Relaxed surfaces of MgTa2K6P6O24 (P-3)

Miller indices refer to the conventional cell with roughly a = 8.7 Å, c = 9.0 Å. A slab's termination, or an adsorbate's site, needn't be the most stable one. Unless it was free, the lattice is the bulk crystal's, which may come from another functional.

A (0001) slab (12 K, 2 Mg, 48 O, 12 P and 4 Ta atoms), relaxed in r2SCAN+rVV10:
78
Lattice="8.7296 0 0 -4.3648 7.5601 0 0 0 30.9033" pbc="T T F"
O 3.09 0.011 7.767
O 7.175 2.67 7.767
O 2.83 4.879 7.767
K 5.886 0.038 7.855
K 1.455 2.444 7.855
K 5.754 5.078 7.855
P -1.427 2.546 9.265
P 2.873 5.051 9.265
P -1.446 7.523 9.265
O -0.328 1.636 9.725
O 3.112 6.458 9.725
O -2.784 7.026 9.725
O 3.207 1.409 9.832
O 5.906 2.073 9.832
O 3.981 4.078 9.832
O -1.223 3.994 9.863
O 1.517 4.504 9.863
O -0.294 6.622 9.863
Mg 0 0 10.954
Ta 4.365 2.52 10.967
Ta 0 5.04 11.001
O 4.67 0.941 12.109
O 2.845 3.045 12.109
O 0.384 3.48 12.136
O 5.579 3.574 12.109
O -1.543 5.487 12.136
O 1.159 6.153 12.136
O 7.159 0.536 12.179
O 1.25 1.092 12.179
O 4.686 5.931 12.179
P 5.838 0.042 12.674
P 1.482 2.483 12.674
P 5.774 5.035 12.674
K -1.409 2.506 14.114
K 2.899 5.087 14.114
K -1.49 7.528 14.114
O 5.709 0.005 14.18
O 1.515 2.613 14.18
O 5.871 4.942 14.18
O -1.506 2.619 16.723
O 2.85 4.947 16.723
O -1.344 7.555 16.723
K 5.855 0.032 16.79
K 1.466 2.474 16.79
K 5.774 5.054 16.79
P -1.41 2.525 18.23
P 2.883 5.077 18.23
P -1.473 7.518 18.23
O -0.321 1.629 18.725
O 3.115 6.468 18.725
O -2.794 7.024 18.725
O 3.206 1.407 18.767
O 5.908 2.073 18.767
O -1.214 3.986 18.794
O 3.98 4.08 18.767
O 1.52 4.515 18.794
O -0.306 6.619 18.794
Mg 0 0 19.949
Ta 4.365 2.52 19.902
Ta 0 5.04 19.936
O 4.659 0.938 21.04
O 2.848 3.056 21.04
O 5.588 3.566 21.04
O 0.384 3.482 21.071
O -1.541 5.487 21.071
O 1.158 6.152 21.071
O 7.148 0.534 21.178
O 1.253 1.103 21.178
O 4.693 5.924 21.178
P 5.811 0.037 21.638
P 1.492 2.509 21.638
P 5.792 5.014 21.638
K -1.389 2.482 23.049
K 2.91 5.116 23.049
K -1.521 7.522 23.049
O 1.535 2.682 23.136
O -2.81 4.89 23.136
O 1.275 7.549 23.136

A (0001) slab (18 K, 3 Mg, 72 O, 18 P and 6 Ta atoms), relaxed in r2SCAN+rVV10 with the first 39 atoms held:
117
Lattice="8.7296 0 0 -4.3648 7.5601 0 0 0 39.8454" pbc="T T F"
O -1.513 2.638 16.722
O 2.837 4.931 16.722
O -1.324 7.552 16.722
K 5.856 0.036 16.784
K 1.468 2.47 16.784
K 5.77 5.054 16.784
P -1.411 2.531 18.226
P 2.878 5.073 18.226
P -1.468 7.516 18.226
O -0.322 1.628 18.705
O 3.116 6.468 18.705
O -2.794 7.025 18.705
O 3.208 1.404 18.766
O 5.909 2.076 18.766
O -1.214 3.985 18.803
O 3.977 4.08 18.766
O 1.521 4.517 18.803
O -0.307 6.619 18.803
Mg 0 0 19.923
Ta 4.365 2.52 19.9
Ta 0 5.04 19.945
O 4.672 0.941 21.042
O 2.844 3.043 21.042
O 5.578 3.576 21.042
O 7.159 0.535 21.141
O 1.249 1.092 21.141
O 0.388 3.48 21.08
O -1.545 5.484 21.08
O 4.686 5.932 21.141
O 1.157 6.156 21.08
P 5.832 0.044 21.619
P 1.486 2.487 21.619
P 5.776 5.029 21.619
O 5.689 0.008 23.123
K -1.406 2.506 23.061
O 1.528 2.629 23.123
O 5.878 4.922 23.123
K 2.897 5.09 23.061
K -1.491 7.524 23.061
O 3.09 0.011 7.767
O 7.175 2.67 7.767
O 2.83 4.879 7.767
K 5.886 0.038 7.855
K 1.455 2.444 7.855
K 5.754 5.078 7.855
P -1.427 2.546 9.265
P 2.873 5.051 9.265
P -1.446 7.523 9.265
O -0.328 1.636 9.725
O 3.112 6.458 9.725
O -2.784 7.026 9.725
O 3.207 1.409 9.832
O 5.906 2.073 9.832
O 3.981 4.078 9.832
O -1.223 3.994 9.863
O 1.517 4.504 9.863
O -0.294 6.622 9.863
Mg 0 0 10.954
Ta 4.365 2.52 10.967
Ta 0 5.04 11.001
O 4.67 0.941 12.109
O 2.845 3.045 12.109
O 0.384 3.48 12.136
O 5.579 3.574 12.109
O -1.543 5.487 12.136
O 1.159 6.153 12.136
O 7.159 0.536 12.179
O 1.25 1.092 12.179
O 4.686 5.931 12.179
P 5.838 0.042 12.674
P 1.482 2.483 12.674
P 5.774 5.035 12.674
K -1.409 2.506 14.114
K 2.899 5.087 14.114
K -1.49 7.528 14.114
O 5.709 0.005 14.18
O 1.515 2.613 14.18
O 5.871 4.942 14.18
K 5.855 0.032 25.732
K 1.466 2.474 25.732
O -1.506 2.619 25.666
O 2.85 4.947 25.666
K 5.774 5.054 25.732
O -1.344 7.555 25.666
P -1.41 2.525 27.172
P 2.883 5.077 27.172
P -1.473 7.518 27.172
O 3.206 1.407 27.709
O -0.321 1.629 27.667
O 5.908 2.073 27.709
O -1.214 3.986 27.736
O 3.98 4.08 27.709
O 1.52 4.515 27.736
O 3.115 6.468 27.667
O -0.306 6.619 27.736
O -2.794 7.024 27.667
Ta 4.365 2.52 28.844
Mg 0 0 28.891
Ta 0 5.04 28.878
O 4.659 0.938 29.983
O 2.848 3.056 29.983
O 0.384 3.482 30.013
O 5.588 3.566 29.983
O -1.541 5.487 30.013
O 1.158 6.152 30.013
O 7.148 0.534 30.12
O 1.253 1.103 30.12
O 4.693 5.924 30.12
P 5.811 0.037 30.58
P 1.492 2.509 30.58
P 5.792 5.014 30.58
K -1.389 2.482 31.991
K 2.91 5.116 31.991
K -1.521 7.522 31.991
O 1.535 2.682 32.078
O -2.81 4.89 32.078
O 1.275 7.549 32.078
